Zn4SSe2Te (C222)

This crystal was modelled from Mg4SSe2Te (P-4m2; itself a constructed crystal) by rearranging the S and Te atoms into a pattern of space group C222, then replacing Mg by Zn.

We optimised the atoms and lattice with plane-wave r2SCAN in VASP, keeping the symmetry. We then ran the hybrid HSE06 (VASP) on the result. For comparison we relaxed it with PBEsol (VASP).

Computing times, on virtual CPUs of a shared Intel Xeon server
Method | k-points | One run
r2SCAN (VASP) | 6×6×3 | not given
r2SCAN (GPAW) | 6×6×3 | 3.1 h on 8 CPUs
PBEsol (VASP) | 6×6×3 | not given
HSE06 (VASP) | 3×3×2 | not given
One run is the wall time to compute the 24-atom cell from scratch, at fixed geometry with those k-points, plus any analysis of its bands, orbitals and charges, which differs between methods.

Spin-orbit coupling is left out of the properties listed below, though the crystal holds Te. The formation energy's elemental references include the S8 molecule.

Property | Method and value
Band gap (eV) | r2SCAN gives 1.80, HSE06 gives 2.31, PBEsol gives 1.20
Formation energy (eV/atom) | r2SCAN gives −0.787, PBEsol gives −0.615
Volume per atom (Å³) | r2SCAN gives 23.23, PBEsol gives 22.84
Harmonic-mean electron mass (m_e) | r2SCAN gives 0.136, PBEsol gives 0.103

In r2SCAN the gap is direct; the valence edge is mainly Se p and Te p.

At 0 K, the machine-learned potential PET-OMat-S finds no imaginary vibration in a supercell of 48 atoms.

data_Zn4SSe2Te
_symmetry_space_group_name_H-M 'C222'
_symmetry_Int_Tables_number 21
_cell_length_a 5.699
_cell_length_b 17.146
_cell_length_c 11.41
_cell_angle_alpha 90
_cell_angle_beta 90
_cell_angle_gamma 90
loop_
_atom_site_label
_atom_site_fract_x
_atom_site_fract_y
_atom_site_fract_z
Zn1 0.2746 0.0907 0.1231
Zn2 0.25 0.75 0.1162
Zn3 0.2277 0.0762 0.6285
Zn4 0.25 0.25 0.3616
S1 0 0 0.5
Te1 0 0.3374 0.5
Se1 0 0.5 0.2475
Se2 0.0013 0.1663 0.7572
Te2 0 0 0
S2 0 0.3284 0